Relaxed point defects in Mg2ZnO3 (P-3m1)

Each is one defect in a periodic cell, named by the atoms that it adds and removes. Nearby atoms may have rearranged, and its site needn't be the most stable one. Unless it was free, the lattice is the bulk crystal's, which may come from another functional.

One interstitial Ni atom (Mg32NiO48Zn16, charge +1, atomic moments summing to 1 μB), loosely relaxed in r2SCAN:
97
Lattice="8.9737 5.181 0 1.4956 7.7714 -7.3067 1.4956 7.7714 7.3067" pbc="T T T"
Zn 1.541 7.799 -7.285
O 7.515 11.257 -6.012
O 2.996 8.638 -5.926
Mg 5.985 12.102 -4.86
Mg 8.994 12.104 -4.856
Mg 3.001 6.909 -4.821
Mg 7.482 9.512 -4.836
Mg 10.474 14.694 -4.825
Mg 4.488 9.522 -4.7
O 8.972 10.377 -3.655
O 7.485 12.949 -3.669
O 2.986 5.19 -3.64
O 4.488 7.775 -3.593
O 7.478 7.781 -3.633
O 2.989 10.379 -3.611
O 5.986 10.389 -3.609
O 10.467 12.956 -3.634
Mg 5.982 13.787 -2.561
Mg 8.965 8.649 -2.475
Mg 8.986 13.815 -2.456
Mg 1.498 6.056 -2.444
Mg 4.493 6.065 -2.43
Mg 2.986 8.636 -2.411
Mg 5.989 8.642 -2.413
Mg 4.482 11.241 -2.416
Mg 7.481 11.233 -2.448
Mg 10.46 16.407 -2.43
O 1.486 4.354 -1.282
O 4.497 4.36 -1.282
O 2.973 12.08 -1.261
O 8.98 12.086 -1.275
O 4.433 14.645 -1.326
O 7.519 14.646 -1.329
O 2.987 6.915 -1.241
O 5.994 6.927 -1.248
O 8.981 6.924 -1.241
O 4.487 9.517 -1.235
O 7.488 9.514 -1.243
O 5.981 12.136 -1.226
O 10.455 14.681 -1.249
O 8.962 17.29 -1.248
Zn 5.977 14.792 -0.168
Zn 1.283 2.826 -0.023
Zn 4.711 2.838 -0.027
Zn 2.998 5.212 0.014
Zn 6.041 5.26 0.004
Zn 1.5 7.787 0.005
Zn 4.475 7.782 0.014
Zn 7.444 7.787 0.014
Zn 2.947 10.328 0.014
Zn 5.973 10.345 0.02
Zn 8.96 10.406 0.005
Zn 4.382 12.807 0.026
Zn 7.58 12.828 0.019
Zn 8.931 15.571 0.015
Zn 10.503 18.152 0.006
Ni 5.987 16.878 0.198
O 2.99 3.5 1.281
O 4.503 6.049 1.251
O 1.479 6.058 1.26
O 7.508 6.064 1.271
O 2.973 8.635 1.267
O 5.982 8.637 1.267
O 8.954 8.661 1.302
O 4.47 11.204 1.275
O 7.486 11.216 1.274
O 3.02 13.822 1.256
O 8.947 13.826 1.251
O 10.45 16.428 1.251
O 5.983 13.73 1.379
O 7.478 16.418 1.38
Mg 2.983 6.914 2.432
Mg 5.991 6.916 2.44
Mg 4.474 9.495 2.45
Mg 10.451 14.696 2.44
Mg 1.496 4.337 2.472
Mg 7.477 9.507 2.456
Mg 2.977 12.094 2.456
Mg 5.985 12.065 2.469
Mg 8.976 12.102 2.465
Mg 7.471 14.685 2.485
O 2.985 5.18 3.646
O 4.482 7.754 3.618
O 2.961 10.381 3.619
O 6.003 10.378 3.624
O 10.46 12.964 3.649
O 7.48 7.784 3.659
O 8.975 10.371 3.667
O 7.49 12.961 3.673
Mg 2.978 8.64 4.822
Mg 5.986 8.641 4.829
Mg 7.49 11.245 4.839
Mg 4.483 11.272 4.813
Mg 1.474 6.045 4.854
Mg 8.98 13.825 4.872
O 4.481 9.566 5.772
O 8.969 12.097 6.065

One interstitial Ni atom (Mg32NiO48Zn16, charge +3, atomic moments summing to 2.8 μB), loosely relaxed in r2SCAN:
97
Lattice="8.9737 5.181 0 1.4956 7.7714 -7.3067 1.4956 7.7714 7.3067" pbc="T T T"
Ni 4.489 9.502 -6.957
O 3.073 8.677 -6.044
O 7.548 11.266 -5.966
Mg 3.003 6.88 -4.815
Mg 7.509 9.527 -4.832
Mg 6.019 12.1 -4.832
Mg 9.014 12.111 -4.838
Mg 10.454 14.703 -4.817
Mg 4.497 9.507 -4.566
O 1.522 7.787 -3.663
O 7.456 7.787 -3.677
O 4.488 12.929 -3.675
O 7.496 12.961 -3.65
O 2.988 5.177 -3.639
O 4.493 7.766 -3.621
O 2.987 10.37 -3.618
O 6.006 10.374 -3.606
O 8.988 10.375 -3.648
O 8.97 15.541 -3.64
Mg 8.945 8.651 -2.521
Mg 5.984 13.785 -2.519
Mg 1.5 6.054 -2.447
Mg 4.486 6.051 -2.439
Mg 2.978 8.627 -2.398
Mg 6.003 8.629 -2.397
Mg 4.492 11.247 -2.399
Mg 7.494 11.236 -2.436
Mg 8.986 13.815 -2.448
Mg 10.474 16.404 -2.438
O 1.502 4.325 -1.276
O 4.47 4.332 -1.272
O 2.989 6.909 -1.254
O 5.978 6.91 -1.26
O 8.946 6.882 -1.291
O 2.992 12.086 -1.261
O 8.985 12.097 -1.269
O 4.453 14.672 -1.289
O 7.493 14.68 -1.274
O 10.469 14.679 -1.255
O 8.98 17.254 -1.272
O 4.499 9.506 -1.245
O 7.509 9.491 -1.229
O 5.99 12.121 -1.23
Zn 0.99 2.856 -0.117
Zn 5.969 14.976 -0.113
Zn 2.989 5.225 -0.021
Zn 6.039 5.29 0.013
Zn 1.501 7.776 0.001
Zn 4.451 7.783 0.011
Zn 7.345 7.793 0.023
Zn 2.986 10.325 0.011
Zn 5.967 10.354 0.026
Zn 8.926 10.462 0.014
Zn 4.442 12.83 0.023
Zn 7.538 12.866 0.014
Zn 9.013 15.522 -0.023
Zn 10.596 18.133 0.015
O 1.493 6.01 1.244
O 4.491 6.009 1.246
O 8.944 13.833 1.245
O 10.44 16.43 1.243
O 3.009 3.365 1.273
O 7.529 6.072 1.255
O 2.968 8.622 1.262
O 5.956 8.629 1.277
O 8.931 8.658 1.344
O 4.466 11.207 1.277
O 7.469 11.22 1.28
O 3.042 13.846 1.257
O 5.982 13.764 1.345
O 7.414 16.465 1.269
Mg 2.98 6.896 2.428
Mg 10.454 14.679 2.428
Mg 1.471 4.33 2.48
Mg 5.982 6.911 2.456
Mg 4.465 9.487 2.451
Mg 7.456 9.503 2.467
Mg 2.991 12.09 2.458
Mg 5.976 12.064 2.468
Mg 8.974 12.091 2.455
Mg 7.477 14.649 2.481
O 4.474 7.754 3.645
O 2.968 10.361 3.644
O 10.451 12.943 3.643
O 5.977 10.356 3.658
O 8.972 10.365 3.664
O 7.477 12.949 3.665
Mg 1.482 6.035 4.847
Mg 2.948 8.611 4.802
Mg 6.005 8.615 4.823
Mg 7.5 11.239 4.799
Mg 4.48 11.251 4.82
Mg 8.956 13.81 4.844
O 4.468 9.487 5.894
O 8.945 12.075 6.068
Zn 6.478 10.65 7.211
Zn 10.445 12.937 7.283

One interstitial Co atom (CoMg32O48Zn16, charge +3, atomic moments summing to 3.8 μB), loosely relaxed in r2SCAN:
97
Lattice="8.9737 5.181 0 1.4956 7.7714 -7.3067 1.4956 7.7714 7.3067" pbc="T T T"
Co 4.483 9.79 -6.984
O 3.102 8.716 -6.093
O 7.538 11.274 -5.932
Mg 2.998 6.874 -4.815
Mg 7.491 9.518 -4.833
Mg 6.018 12.111 -4.8
Mg 9.011 12.104 -4.824
Mg 10.451 14.692 -4.814
Mg 4.489 9.46 -4.573
O 1.519 7.775 -3.661
O 2.982 5.159 -3.63
O 4.482 7.739 -3.616
O 2.987 10.348 -3.617
O 5.999 10.352 -3.607
O 8.986 10.355 -3.639
O 4.487 12.932 -3.647
O 7.492 12.955 -3.632
O 8.963 15.521 -3.642
Mg 8.931 8.628 -2.538
Mg 5.979 13.788 -2.47
Mg 1.494 6.033 -2.438
Mg 4.475 6.022 -2.432
Mg 2.972 8.607 -2.394
Mg 5.991 8.611 -2.401
Mg 4.496 11.225 -2.402
Mg 7.49 11.219 -2.427
Mg 8.976 13.804 -2.438
Mg 10.479 16.378 -2.444
O 1.5 4.272 -1.25
O 8.917 6.833 -1.336
O 2.983 6.883 -1.25
O 5.962 6.886 -1.265
O 3.008 12.062 -1.261
O 8.984 12.08 -1.26
O 4.458 14.655 -1.259
O 8.995 17.202 -1.318
O 4.46 4.271 -1.242
O 4.496 9.479 -1.24
O 7.51 9.453 -1.222
O 5.994 12.084 -1.234
O 7.472 14.666 -1.25
O 10.47 14.655 -1.249
Zn 0.831 2.813 -0.141
Zn 8.131 18.368 -0.116
Zn 2.982 5.223 -0.009
Zn 6.024 5.28 0.022
Zn 4.427 7.772 0.022
Zn 7.282 7.78 0.029
Zn 2.991 10.318 0.012
Zn 5.959 10.354 0.026
Zn 8.919 10.46 0.023
Zn 4.489 12.861 0.019
Zn 7.507 12.897 0.011
Zn 10.466 12.948 0.012
Zn 5.963 15.156 -0.043
Zn 9.002 15.504 -0.024
Zn 10.667 18.108 0.016
O 7.526 6.071 1.248
O 10.428 16.434 1.24
O 7.364 16.503 1.223
O 1.486 6.01 1.251
O 4.49 6.011 1.254
O 2.961 8.617 1.269
O 5.944 8.625 1.285
O 4.46 11.207 1.274
O 7.458 11.215 1.277
O 3.036 13.844 1.273
O 5.972 13.771 1.325
O 8.935 13.831 1.254
O 2.997 3.454 1.361
O 8.926 8.662 1.37
Mg 2.977 6.885 2.441
Mg 8.964 12.079 2.45
Mg 10.445 14.668 2.428
Mg 1.463 4.334 2.502
Mg 5.972 6.9 2.471
Mg 4.458 9.479 2.455
Mg 7.444 9.493 2.471
Mg 2.991 12.076 2.46
Mg 5.968 12.059 2.464
Mg 7.462 14.645 2.474
O 2.961 10.344 3.647
O 10.438 12.923 3.641
O 8.936 15.546 3.62
O 4.466 7.744 3.652
O 5.968 10.342 3.663
O 8.971 10.352 3.664
O 7.466 12.934 3.665
Mg 2.938 8.582 4.798
Mg 5.997 8.586 4.82
Mg 4.473 11.22 4.821
Mg 7.5 11.214 4.78
Mg 8.939 13.783 4.838
Mg 1.484 6.021 4.855
O 4.458 9.435 5.92
O 8.926 12.035 6.082
Zn 10.443 12.92 7.282

One interstitial Co atom (CoMg32O48Zn16, charge +1, atomic moments summing to 1.9 μB), loosely relaxed in r2SCAN:
97
Lattice="8.9737 5.181 0 1.4956 7.7714 -7.3067 1.4956 7.7714 7.3067" pbc="T T T"
Zn 1.541 7.802 -7.288
O 7.517 11.263 -6.014
O 2.975 8.668 -5.923
Mg 5.988 12.104 -4.865
Mg 8.996 12.109 -4.859
Mg 3.003 6.918 -4.827
Mg 7.49 9.52 -4.831
Mg 10.472 14.703 -4.83
Mg 4.487 9.556 -4.691
O 8.973 10.377 -3.654
O 7.486 12.95 -3.675
O 2.983 5.192 -3.64
O 1.497 7.778 -3.639
O 4.489 7.791 -3.603
O 7.483 7.783 -3.629
O 2.986 10.39 -3.602
O 5.986 10.399 -3.599
Mg 5.981 13.783 -2.587
Mg 8.968 8.646 -2.463
Mg 8.994 13.809 -2.463
Mg 1.498 6.058 -2.447
Mg 4.491 6.07 -2.434
Mg 2.983 8.64 -2.412
Mg 5.993 8.647 -2.411
Mg 4.481 11.25 -2.411
Mg 7.482 11.235 -2.445
Mg 10.454 16.41 -2.429
O 1.485 4.355 -1.278
O 4.494 4.368 -1.283
O 5.991 6.931 -1.251
O 2.963 12.081 -1.262
O 8.984 12.081 -1.276
O 4.414 14.639 -1.35
O 7.532 14.633 -1.347
O 2.987 6.917 -1.246
O 8.98 6.922 -1.243
O 4.485 9.52 -1.236
O 7.487 9.52 -1.242
O 5.978 12.147 -1.221
O 10.452 14.682 -1.248
O 8.958 17.286 -1.249
Zn 5.964 14.666 -0.221
Zn 1.321 2.801 -0.018
Zn 4.687 2.841 -0.023
Zn 2.994 5.216 0.012
Zn 6.036 5.265 0.003
Zn 1.503 7.785 0.003
Zn 4.477 7.784 0.011
Zn 7.455 7.789 0.011
Zn 2.945 10.325 0.015
Zn 5.976 10.344 0.019
Zn 8.967 10.392 0.008
Zn 4.355 12.782 0.032
Zn 7.603 12.811 0.023
Zn 8.934 15.573 0.016
Zn 10.483 18.153 0.007
Co 6.02 16.807 0.225
O 2.993 3.513 1.289
O 1.477 6.063 1.26
O 4.5 6.056 1.252
O 7.505 6.067 1.27
O 2.975 8.637 1.264
O 5.983 8.641 1.264
O 8.954 8.668 1.296
O 4.474 11.2 1.281
O 7.485 11.214 1.277
O 3.023 13.826 1.255
O 8.948 13.828 1.251
O 10.459 16.429 1.254
O 5.985 13.722 1.397
O 7.513 16.435 1.405
Mg 2.977 6.919 2.427
Mg 5.993 6.922 2.431
Mg 4.475 9.495 2.45
Mg 10.453 14.697 2.442
Mg 1.493 4.34 2.467
Mg 7.473 9.507 2.458
Mg 2.978 12.093 2.458
Mg 5.986 12.06 2.478
Mg 8.973 12.105 2.467
Mg 7.474 14.69 2.485
O 2.982 5.183 3.639
O 4.483 7.756 3.617
O 2.965 10.381 3.623
O 5.998 10.375 3.633
O 10.457 12.965 3.645
O 7.482 7.782 3.654
O 8.969 10.373 3.664
O 7.49 12.964 3.675
Mg 1.464 6.044 4.847
Mg 2.976 8.643 4.824
Mg 5.983 8.644 4.833
Mg 7.486 11.247 4.847
Mg 4.482 11.271 4.821
Mg 8.979 13.827 4.872
O 4.47 9.572 5.791
O 8.969 12.101 6.066

One interstitial Co atom (CoMg32O48Zn16, charge -1), loosely relaxed in r2SCAN:
97
Lattice="8.9737 5.181 0 1.4956 7.7714 -7.3067 1.4956 7.7714 7.3067" pbc="T T T"
Zn 1.852 7.978 -7.261
Co 4.054 9.244 -7.038
O 7.512 11.245 -6.05
O 3.007 8.643 -5.593
Mg 7.501 9.515 -4.872
Mg 6.009 12.101 -4.873
Mg 9.017 12.114 -4.888
Mg 3.025 6.89 -4.792
Mg 10.471 14.718 -4.793
Mg 4.535 9.526 -4.705
O 8.972 10.379 -3.678
O 7.492 12.944 -3.678
O 2.994 5.188 -3.637
O 4.528 7.754 -3.558
O 2.997 10.407 -3.558
O 6.006 10.375 -3.608
O 10.444 12.937 -3.583
O 8.98 15.542 -3.638
Mg 8.934 8.652 -2.535
Mg 7.48 11.228 -2.457
Mg 5.978 13.774 -2.536
Mg 4.493 6.048 -2.413
Mg 1.486 6.064 -2.439
Mg 2.994 8.636 -2.416
Mg 6 8.626 -2.413
Mg 4.489 11.247 -2.414
Mg 8.987 13.798 -2.441
Mg 10.475 16.408 -2.414
O 8.799 6.948 -1.403
O 4.435 14.51 -1.404
O 1.449 4.399 -1.327
O 4.499 4.35 -1.265
O 8.959 12.081 -1.267
O 7.526 14.6 -1.328
O 9.007 17.264 -1.264
O 2.979 6.907 -1.236
O 5.956 6.909 -1.247
O 4.49 9.502 -1.233
O 7.481 9.513 -1.25
O 2.979 12.064 -1.248
O 5.997 12.086 -1.248
O 10.46 14.667 -1.237
Zn 1.029 2.868 -0.159
Zn 5.991 15.001 -0.159
Zn 3.009 5.131 0.026
Zn 6.061 5.188 -0.01
Zn 7.388 7.743 -0.004
Zn 1.503 7.776 0.01
Zn 4.467 7.757 0.017
Zn 2.962 10.349 0.016
Zn 5.969 10.356 0.011
Zn 8.935 10.444 0.012
Zn 4.414 12.889 -0.005
Zn 7.532 12.884 0.012
Zn 8.939 15.583 0.027
Zn 10.515 18.198 -0.011
O 3.038 3.529 1.346
O 1.488 6.05 1.254
O 4.514 6.061 1.258
O 7.522 6.075 1.266
O 2.99 8.634 1.271
O 5.976 8.643 1.267
O 8.899 8.709 1.33
O 4.486 11.216 1.265
O 7.483 11.231 1.27
O 6.008 13.716 1.33
O 3.04 13.84 1.267
O 8.975 13.808 1.256
O 7.567 16.409 1.347
O 10.496 16.423 1.259
Mg 5.993 6.912 2.438
Mg 3 12.098 2.439
Mg 1.512 4.308 2.453
Mg 2.99 6.908 2.451
Mg 4.48 9.495 2.464
Mg 7.467 9.516 2.46
Mg 5.99 12.072 2.458
Mg 8.981 12.093 2.456
Mg 7.477 14.698 2.454
Mg 10.471 14.68 2.451
O 2.995 5.168 3.63
O 4.499 7.752 3.627
O 2.981 10.384 3.628
O 6.019 10.385 3.598
O 10.466 12.951 3.632
O 8.963 15.554 3.629
O 8.974 10.366 3.656
O 7.482 12.951 3.656
Mg 1.455 6.038 4.84
Mg 6.014 8.623 4.841
Mg 4.491 11.261 4.842
Mg 8.948 13.785 4.84
Mg 3.031 8.659 4.93
Mg 7.474 11.223 4.861
O 4.644 9.59 5.791
O 8.949 12.075 6.025
Zn 6.06 10.411 7.272

One interstitial Co atom (CoMg32O48Zn16, atomic moments summing to 1 μB), loosely relaxed in r2SCAN:
97
Lattice="8.9737 5.181 0 1.4956 7.7714 -7.3067 1.4956 7.7714 7.3067" pbc="T T T"
Zn 1.599 7.824 -7.272
O 7.523 11.264 -6.015
O 2.976 8.631 -5.873
Mg 5.99 12.11 -4.852
Mg 8.996 12.101 -4.857
Mg 3.006 6.907 -4.824
Mg 7.477 9.512 -4.833
Mg 10.474 14.692 -4.824
Mg 4.487 9.527 -4.736
O 8.971 10.371 -3.655
O 7.486 12.944 -3.67
O 2.984 5.19 -3.643
O 4.484 7.768 -3.581
O 7.482 7.774 -3.625
O 2.99 10.379 -3.605
O 5.985 10.389 -3.602
O 10.462 12.946 -3.622
Mg 8.966 8.641 -2.472
Mg 5.983 13.785 -2.536
Mg 8.993 13.805 -2.453
Mg 1.495 6.052 -2.439
Mg 4.49 6.065 -2.426
Mg 2.988 8.633 -2.41
Mg 5.988 8.641 -2.42
Mg 4.485 11.238 -2.417
Mg 7.482 11.229 -2.445
Mg 10.464 16.395 -2.427
O 1.475 4.36 -1.283
O 4.505 4.373 -1.293
O 8.947 6.915 -1.257
O 2.979 12.071 -1.259
O 8.979 12.075 -1.272
O 4.414 14.606 -1.331
O 7.534 14.598 -1.339
O 9.002 17.278 -1.275
O 2.984 6.907 -1.235
O 5.989 6.928 -1.249
O 4.489 9.507 -1.234
O 7.486 9.507 -1.244
O 5.982 12.11 -1.231
O 10.461 14.671 -1.247
Zn 5.971 14.876 -0.14
Zn 1.298 2.803 -0.018
Zn 4.724 2.836 -0.037
Zn 3.002 5.19 0.03
Zn 6.049 5.259 0.002
Zn 4.471 7.777 0.015
Zn 7.446 7.783 0.011
Zn 2.94 10.331 0.012
Zn 5.974 10.346 0.018
Zn 8.965 10.405 0.006
Zn 4.401 12.829 0.022
Zn 7.564 12.849 0.009
Zn 10.466 12.973 0.005
Zn 8.869 15.596 0.028
Zn 10.512 18.152 -0.001
Co 6.025 16.966 0.13
O 10.447 16.427 1.248
O 1.476 6.075 1.265
O 4.513 6.062 1.253
O 7.505 6.063 1.272
O 2.975 8.636 1.267
O 5.983 8.639 1.266
O 8.948 8.666 1.296
O 4.468 11.2 1.268
O 7.489 11.215 1.267
O 3.014 13.819 1.261
O 8.949 13.826 1.256
O 2.987 3.577 1.352
O 5.983 13.702 1.359
O 7.493 16.404 1.446
Mg 2.985 6.914 2.436
Mg 5.992 6.916 2.445
Mg 2.976 12.093 2.447
Mg 10.446 14.695 2.437
Mg 1.491 4.345 2.476
Mg 4.471 9.493 2.456
Mg 7.477 9.504 2.455
Mg 5.986 12.059 2.463
Mg 8.972 12.105 2.457
Mg 7.464 14.684 2.484
O 4.482 7.742 3.614
O 2.948 10.386 3.601
O 6.01 10.379 3.609
O 10.455 12.959 3.647
O 2.983 5.189 3.659
O 7.48 7.778 3.657
O 8.977 10.373 3.662
O 7.49 12.961 3.67
Mg 2.97 8.63 4.83
Mg 5.981 8.634 4.846
Mg 7.486 11.238 4.834
Mg 4.479 11.281 4.811
Mg 1.469 6.039 4.855
Mg 8.977 13.819 4.873
O 4.462 9.575 5.684
O 8.964 12.091 6.06

One interstitial Co atom (CoMg32O48Zn16, charge +2, atomic moments summing to 2.9 μB), loosely relaxed in r2SCAN:
97
Lattice="8.9737 5.181 0 1.4956 7.7714 -7.3067 1.4956 7.7714 7.3067" pbc="T T T"
O 3.037 8.604 -6.003
O 7.54 11.254 -5.98
Mg 3.002 6.879 -4.816
Mg 7.479 9.501 -4.849
Mg 6.009 12.092 -4.824
Mg 9.002 12.097 -4.841
Mg 10.466 14.673 -4.814
Mg 4.522 9.467 -4.631
O 8.974 10.364 -3.655
O 2.989 5.168 -3.637
O 4.493 7.745 -3.601
O 1.507 7.763 -3.644
O 3.004 10.348 -3.618
O 6.004 10.354 -3.597
O 4.49 12.932 -3.646
O 7.49 12.948 -3.643
O 8.971 15.527 -3.636
Mg 8.934 8.643 -2.558
Mg 5.984 13.793 -2.481
Mg 1.494 6.044 -2.446
Mg 4.482 6.026 -2.427
Mg 2.985 8.615 -2.403
Mg 5.993 8.615 -2.399
Mg 4.496 11.227 -2.403
Mg 7.483 11.223 -2.439
Mg 8.981 13.811 -2.441
Mg 10.481 16.388 -2.436
O 1.487 4.336 -1.299
O 5.966 6.889 -1.256
O 8.925 6.865 -1.314
O 3.001 12.075 -1.254
O 8.974 12.092 -1.269
O 4.486 14.668 -1.254
O 7.492 14.663 -1.268
O 8.994 17.241 -1.278
O 4.481 4.287 -1.247
O 2.983 6.885 -1.245
O 4.499 9.487 -1.235
O 7.517 9.466 -1.216
O 5.996 12.095 -1.229
O 10.473 14.664 -1.248
Zn 0.817 2.941 -0.166
Zn 2.993 5.171 0.006
Zn 6.016 5.232 0.016
Zn 1.501 7.771 0.007
Zn 4.432 7.762 0.02
Zn 7.289 7.76 0.034
Zn 2.984 10.328 0.013
Zn 5.959 10.354 0.029
Zn 8.913 10.5 0.023
Zn 4.464 12.873 0.02
Zn 7.517 12.892 0.018
Zn 6.026 15.119 -0.032
Zn 2.99 15.528 -0.001
Zn 8.989 15.524 -0.001
Zn 10.58 18.128 0.012
Zn 7.895 18.282 -0.037
Co 2.75 1.885 0.259
O 10.444 16.417 1.247
O 3.035 3.431 1.328
O 1.485 6.008 1.253
O 4.492 6.016 1.256
O 7.51 6.065 1.258
O 2.968 8.614 1.268
O 5.951 8.627 1.284
O 4.469 11.208 1.272
O 7.469 11.217 1.283
O 3.026 13.824 1.27
O 5.987 13.751 1.332
O 8.951 13.813 1.259
O 7.407 16.449 1.273
O 8.915 8.654 1.388
Mg 2.985 6.883 2.442
Mg 2.989 12.082 2.447
Mg 10.455 14.667 2.43
Mg 1.49 4.313 2.488
Mg 5.976 6.896 2.466
Mg 4.464 9.483 2.454
Mg 7.454 9.499 2.48
Mg 5.979 12.061 2.468
Mg 8.975 12.077 2.468
Mg 7.474 14.662 2.477
O 4.476 7.738 3.634
O 2.96 10.358 3.628
O 5.988 10.356 3.644
O 8.951 15.539 3.638
O 8.978 10.354 3.675
O 7.478 12.938 3.671
O 10.456 12.932 3.65
Mg 2.964 8.604 4.807
Mg 6.002 8.605 4.823
Mg 4.483 11.23 4.819
Mg 7.496 11.219 4.828
Mg 1.492 6.029 4.864
Mg 8.951 13.791 4.85
O 4.489 9.469 5.819
O 8.959 12.067 6.071
